Relaxed crystal structures

LaCoGe3 (I4mm), relaxed in r2SCAN:
{"group": "I4mm", "cell": {"a": 4.341, "c": 9.855}, "sites": [["La", "2a", 0, 0, 0], ["Co", "2a", 0, 0, 0.334], ["Ge", "2a", 0, 0, 0.5668], ["Ge", "4b", 0, 0.5, 0.2415]]}

SrNiGe3 (I4mm), relaxed in r2SCAN:
{"group": "I4mm", "cell": {"a": 4.364, "c": 9.974}, "sites": [["Sr", "2a", 0, 0, 0], ["Ni", "2a", 0, 0, 0.3484], ["Ge", "2a", 0, 0, 0.586], ["Ge", "4b", 0, 0.5, 0.249]]}

LaPdGe3 (I4mm), relaxed in r2SCAN:
{"group": "I4mm", "cell": {"a": 4.536, "c": 9.867}, "sites": [["La", "2a", 0, 0, 0], ["Pd", "2a", 0, 0, 0.3473], ["Ge", "2a", 0, 0, 0.5972], ["Ge", "4b", 0, 0.5, 0.2403]]}

ThCoGe3 (I4mm), relaxed in PBEsol:
{"group": "I4mm", "cell": {"a": 4.306, "c": 9.576}, "sites": [["Th", "2a", 0, 0, 0], ["Co", "2a", 0, 0, 0.3288], ["Ge", "2a", 0, 0, 0.5664], ["Ge", "4b", 0, 0.5, 0.2392]]}

LaNiGe3 (I4mm), relaxed in r2SCAN:
{"group": "I4mm", "cell": {"a": 4.411, "c": 9.659}, "sites": [["La", "2a", 0, 0, 0], ["Ni", "2a", 0, 0, 0.3388], ["Ge", "2a", 0, 0, 0.582], ["Ge", "4b", 0, 0.5, 0.2426]]}

SrCuGe3 (I4mm), relaxed in PBEsol:
{"group": "I4mm", "cell": {"a": 4.436, "c": 9.919}, "sites": [["Sr", "2a", 0, 0, 0], ["Cu", "2a", 0, 0, 0.3583], ["Ge", "2a", 0, 0, 0.6014], ["Ge", "4b", 0, 0.5, 0.2488]]}

LaNiGe2Si (I4mm), relaxed in r2SCAN:
{"group": "I4mm", "cell": {"a": 4.366, "c": 9.522}, "sites": [["La", "2a", 0, 0, 0], ["Ni", "2a", 0, 0, 0.3498], ["Si", "2a", 0, 0, 0.5882], ["Ge", "4b", 0, 0.5, 0.243]]}

AcNiGe2Si (I4mm), relaxed in r2SCAN:
{"group": "I4mm", "cell": {"a": 4.446, "c": 9.661}, "sites": [["Ac", "2a", 0, 0, 0], ["Ni", "2a", 0, 0, 0.3529], ["Si", "2a", 0, 0, 0.5939], ["Ge", "4b", 0, 0.5, 0.246]]}

AcPdGe2Si (I4mm), relaxed in PBEsol:
{"group": "I4mm", "cell": {"a": 4.517, "c": 9.752}, "sites": [["Ac", "2a", 0, 0, 0], ["Pd", "2a", 0, 0, 0.3611], ["Si", "2a", 0, 0, 0.6081], ["Ge", "4b", 0, 0.5, 0.2441]]}

AcNiGe3 (I4mm), relaxed in r2SCAN:
{"group": "I4mm", "cell": {"a": 4.492, "c": 9.778}, "sites": [["Ac", "2a", 0, 0, 0], ["Ni", "2a", 0, 0, 0.3428], ["Ge", "2a", 0, 0, 0.5893], ["Ge", "4b", 0, 0.5, 0.2462]]}

LaNiGe2Si (Imm2), relaxed in r2SCAN:
{"group": "Imm2", "cell": {"a": 4.385, "b": 4.309, "c": 9.64}, "sites": [["La", "2a", 0, 0, 0], ["Ni", "2a", 0, 0, 0.3369], ["Ge", "2a", 0, 0, 0.5836], ["Si", "2b", 0, 0.5, 0.2424], ["Ge", "2b", 0, 0.5, 0.7428]]}
